Relaxed point defects in Y3GaO6 (Cmc21)

Each is one defect in a periodic cell, named by the atoms that it adds and removes. Nearby atoms may have rearranged, and its site needn't be the most stable one. Unless it was free, the lattice is the bulk crystal's, which may come from another functional.

Ga in place of one Y atom (Ga9O48Y23, charge -1, atomic moments summing to 0.8 μB), loosely relaxed in r2SCAN:
80
Lattice="-8.845 0 5.4031 -8.845 0 -5.4031 0 -11.0942 0" pbc="T T T"
Ga -8.903 -3.386 -4.974
O -8.931 -8.058 -4.054
O -9.038 -5.008 -4.096
O -7.46 -2.643 -4.04
O -10.275 -2.549 -4.005
O -10.228 -10.904 -3.948
O -7.385 -10.936 -3.939
Y -8.834 -1.138 -2.72
Y -11.487 -9.887 -2.492
Y -6.109 -9.94 -2.471
Y -7.175 -4.464 -2.522
Y -10.575 -4.362 -2.463
Ga -8.805 -7.701 -2.291
Ga -13.292 -2.177 -2.288
Ga -4.449 -2.167 -2.287
O -8.807 -6.008 -1.493
O -13.297 -0.475 -1.505
O -4.45 -0.454 -1.516
O -13.21 -8.739 -1.437
O -4.395 -8.723 -1.434
O -8.84 -3.159 -1.419
O -10.203 -8.478 -1.281
O -7.408 -8.493 -1.32
O -14.669 -3.003 -1.319
O -5.85 -2.965 -1.344
O -11.89 -2.929 -1.308
O -3.045 -2.922 -1.309
O -14.673 -5.864 -1.182
O -11.831 -5.749 -1.225
O -5.835 -5.749 -1.227
O -3.003 -5.732 -1.206
O -10.256 -0.183 -1.237
O -7.414 -0.189 -1.238
Y -8.821 -9.961 -0.005
Y -17.643 -9.914 -0.008
Y -13.263 -4.453 -0.008
Y -4.427 -4.434 -0.002
Y -10.509 -6.711 0.25
Y -7.125 -6.726 0.245
Y -14.977 -1.205 0.226
Y -11.556 -1.17 0.234
Y -6.14 -1.209 0.229
Y -2.72 -1.14 0.239
Ga -15.616 -6.819 0.255
Y -1.554 -6.661 0.261
Ga -13.201 -8.97 0.386
Ga -4.377 -8.946 0.396
Ga -8.827 -3.41 0.404
O -8.837 -5.118 1.143
O -13.219 -10.664 1.186
O -4.373 -10.655 1.179
O -14.614 -8.169 1.308
O -8.811 -7.945 1.306
O -13.265 -2.408 1.29
O -4.432 -2.392 1.288
O -11.832 -8.17 1.376
O -5.786 -8.184 1.357
O -2.999 -8.143 1.359
O -10.232 -2.619 1.364
O -7.442 -2.648 1.404
O -10.238 -10.917 1.465
O -7.397 -10.937 1.463
O -14.65 -5.414 1.465
O -11.837 -5.375 1.471
O -5.856 -5.379 1.509
O -3.023 -5.362 1.477
Y -13.234 -6.687 2.712
Y -4.399 -6.704 2.677
Y -8.83 -1.145 2.697
Y -11.506 -9.904 2.938
Y -6.1 -9.943 2.933
Y -10.573 -4.374 2.94
Y -7.181 -4.474 3.019
Ga -8.789 -7.653 3.147
O -8.987 -5.901 3.738
O -7.395 -8.494 4.037
O -8.859 -3.139 4.009
O -10.198 -8.462 4.087
O -10.251 -0.172 4.169
O -7.405 -0.205 4.164
